Relaxed structures: Fd-3m Ge(110) on I-42d ZnCN2(110)

3 cells of Ge(110) on 2 of ZnCN2(110), with [001] along [001]; the film is strained by +2.4% and −3.7% in the plane and +1.0% along its normal. The learned potential PET-MAD placed the film on the substrate, for up to three pairs of terminations. DFT then relaxed up to 6 Å on each side of the interface, with the rest of the substrate held and the rest of the film rigid, and the same atoms of each slab alone.

The interface (C24Ge66H6N48Zn24), relaxed in r2SCAN+rVV10:
168
Lattice="5.4492 0 0 0 12.2934 0 0 0 53.76" pbc="T T F"
N 3.701 1.43 6.808
N 0.976 7.576 6.808
C 4.797 1.826 7.036
C 2.072 7.973 7.036
N 0.507 2.255 7.244
N 3.232 8.402 7.244
Zn 0.602 4.112 7.624
N 4.515 5.273 7.56
Zn 3.327 10.259 7.624
N 1.791 11.42 7.56
Zn 2.042 1.153 7.684
Zn 4.766 7.299 7.684
C 3.394 4.938 7.913
C 0.67 11.084 7.913
N 2.289 4.678 8.35
N 5.013 10.825 8.35
N 2.243 1.418 9.739
N 4.968 7.565 9.739
C 3.361 1.137 10.133
C 0.636 7.284 10.133
Zn 2.045 4.971 10.334
Zn 4.769 11.118 10.334
N 4.482 0.795 10.487
N 1.757 6.941 10.487
N 0.428 3.847 10.582
N 3.153 9.993 10.582
Zn 0.665 1.841 10.826
Zn 3.389 7.987 10.826
C 4.77 4.223 10.943
C 2.046 10.37 10.943
N 3.667 4.548 11.346
N 0.943 10.694 11.346
N 0.929 1.615 12.814
N 3.653 7.761 12.814
C 2.043 1.948 13.199
C 4.768 8.095 13.199
Zn 3.406 4.331 13.331
Zn 0.681 10.477 13.331
N 3.158 2.333 13.533
N 0.433 8.48 13.533
N 1.796 5.407 13.688
N 4.52 11.553 13.688
Zn 4.768 1.258 13.89
Zn 2.043 7.404 13.89
C 0.681 5.022 14.022
C 3.406 11.168 14.022
N 5.016 4.688 14.407
N 2.291 10.835 14.407
N 5.016 1.459 15.887
N 2.291 7.606 15.887
C 0.681 1.125 16.272
C 3.406 7.272 16.272
Zn 4.768 4.889 16.405
Zn 2.043 11.036 16.405
N 1.796 0.74 16.606
N 4.52 6.887 16.606
N 3.158 3.813 16.762
N 0.433 9.96 16.762
Zn 3.406 1.816 16.963
Zn 0.681 7.963 16.963
C 2.043 4.198 17.096
C 4.768 10.345 17.096
N 0.929 4.532 17.481
N 3.653 10.679 17.481
N 0.937 7.712 18.95
N 3.634 1.593 18.96
C 4.748 1.918 19.345
C 2.053 8.061 19.311
Zn 0.662 4.295 19.464
Zn 3.42 10.448 19.478
N 3.171 8.455 19.614
N 0.413 2.299 19.675
N 1.801 11.529 19.805
N 4.492 5.363 19.85
Zn 2.024 1.233 20.024
Zn 4.752 7.363 20.002
C 3.39 4.944 20.183
C 0.696 11.149 20.159
N 2.288 4.563 20.557
N 5.036 10.821 20.562
N 2.231 1.428 22.038
N 5.114 7.678 21.975
C 0.815 7.333 22.226
C 3.345 1.098 22.42
N 1.957 6.932 22.406
Zn 1.881 4.905 22.506
Zn 4.742 11.024 22.547
N 3.031 10.011 22.629
N 4.464 0.72 22.767
N 0.176 3.884 22.812
Zn 3.563 7.978 23.131
C 1.946 10.286 23.082
Zn 0.606 1.854 23.154
C 4.539 4.15 23.288
N 3.404 4.35 23.739
N 0.871 10.476 23.69
Ge 1.419 2.09 25.411
Ge 1.151 6.218 25.378
Ge 2.889 8.008 25.454
Ge 2.662 4.246 25.606
Ge 1.604 10.166 25.619
Ge 2.646 0.069 25.907
Ge 0.157 2.067 27.542
Ge 4.237 4.145 27.509
Ge 4.155 8.141 27.534
Ge 0.172 6.159 27.58
Ge 0.059 10.212 27.56
Ge 4.261 0.019 27.651
Ge 2.821 0.007 29.642
Ge 1.5 2.072 29.584
Ge 2.877 4.102 29.565
Ge 1.496 6.148 29.61
Ge 2.856 8.197 29.596
Ge 1.493 10.234 29.57
Ge 4.231 0.003 31.617
Ge 0.133 2.052 31.617
Ge 4.231 4.1 31.617
Ge 0.133 6.15 31.617
Ge 4.231 8.198 31.617
Ge 0.133 10.247 31.617
Ge 2.857 0.003 33.638
Ge 1.507 2.051 33.638
Ge 2.857 4.101 33.638
Ge 1.507 6.149 33.638
Ge 2.857 8.198 33.638
Ge 1.507 10.247 33.638
Ge 4.231 0.003 35.659
Ge 0.133 2.052 35.659
Ge 4.231 4.1 35.659
Ge 0.133 6.15 35.659
Ge 4.231 8.198 35.659
Ge 0.133 10.247 35.659
Ge 2.857 0.003 37.68
Ge 1.507 2.051 37.68
Ge 2.857 4.101 37.68
Ge 1.507 6.149 37.68
Ge 2.857 8.198 37.68
Ge 1.507 10.247 37.68
Ge 4.231 0.003 39.701
Ge 0.133 2.052 39.701
Ge 4.231 4.1 39.701
Ge 0.133 6.15 39.701
Ge 4.231 8.198 39.701
Ge 0.133 10.247 39.701
Ge 2.859 0.007 41.72
Ge 1.508 2.056 41.72
Ge 2.859 4.105 41.72
Ge 1.508 6.154 41.72
Ge 2.859 8.203 41.72
Ge 1.508 10.252 41.72
Ge 4.228 0.009 43.743
Ge 0.137 2.058 43.74
Ge 4.228 4.107 43.743
Ge 0.137 6.156 43.74
Ge 4.228 8.205 43.743
Ge 0.137 10.254 43.74
Ge 1.516 2.063 45.748
Ge 1.516 6.161 45.748
Ge 1.516 10.258 45.748
Ge 2.852 0.014 45.752
Ge 2.852 4.112 45.752
Ge 2.852 8.21 45.752
H 3.813 0.011 46.956
H 0.559 2.061 46.956
H 3.813 4.108 46.956
H 0.559 6.159 46.956
H 3.813 8.206 46.956
H 0.559 10.256 46.956

The strained slab of Fd-3m Ge(110) alone (Ge66H6), relaxed in r2SCAN+rVV10:
72
Lattice="5.4492 0 0 0 12.2934 0 0 0 35.84" pbc="T T F"
Ge 1.177 2.067 7.046
Ge 1.177 6.165 7.046
Ge 1.177 10.263 7.046
Ge 2.369 0.02 7.814
Ge 2.369 4.117 7.814
Ge 2.369 8.215 7.814
Ge 4.183 0.012 9.421
Ge 0.121 2.061 9.351
Ge 4.183 4.11 9.421
Ge 0.121 6.159 9.351
Ge 4.183 8.208 9.421
Ge 0.121 10.256 9.351
Ge 1.446 2.059 11.425
Ge 1.446 6.157 11.425
Ge 1.446 10.255 11.425
Ge 2.808 0.01 11.461
Ge 2.808 4.108 11.461
Ge 2.808 8.206 11.461
Ge 4.193 0.007 13.471
Ge 0.094 2.056 13.471
Ge 4.193 4.104 13.471
Ge 0.094 6.153 13.471
Ge 4.193 8.202 13.471
Ge 0.094 10.251 13.471
Ge 2.819 0.007 15.492
Ge 1.468 2.055 15.492
Ge 2.819 4.104 15.492
Ge 1.468 6.153 15.492
Ge 2.819 8.202 15.492
Ge 1.468 10.251 15.492
Ge 4.193 0.007 17.513
Ge 0.094 2.056 17.513
Ge 4.193 4.104 17.513
Ge 0.094 6.153 17.513
Ge 4.193 8.202 17.513
Ge 0.094 10.251 17.513
Ge 2.819 0.007 19.534
Ge 1.468 2.055 19.534
Ge 2.819 4.104 19.534
Ge 1.468 6.153 19.534
Ge 2.819 8.202 19.534
Ge 1.468 10.251 19.534
Ge 4.193 0.007 21.555
Ge 0.094 2.056 21.555
Ge 4.193 4.104 21.555
Ge 0.094 6.153 21.555
Ge 4.193 8.202 21.555
Ge 0.094 10.251 21.555
Ge 2.821 0.011 23.574
Ge 1.47 2.06 23.573
Ge 2.821 4.109 23.574
Ge 1.47 6.157 23.573
Ge 2.821 8.206 23.574
Ge 1.47 10.255 23.573
Ge 4.189 0.013 25.597
Ge 0.098 2.062 25.593
Ge 4.189 4.111 25.597
Ge 0.098 6.16 25.593
Ge 4.189 8.208 25.597
Ge 0.098 10.258 25.593
Ge 2.813 0.018 27.606
Ge 1.478 2.067 27.602
Ge 2.813 4.116 27.606
Ge 1.478 6.165 27.602
Ge 2.813 8.214 27.606
Ge 1.478 10.262 27.602
H 3.775 0.014 28.81
H 0.52 2.064 28.809
H 3.775 4.112 28.81
H 0.52 6.162 28.809
H 3.775 8.21 28.81
H 0.52 10.26 28.809
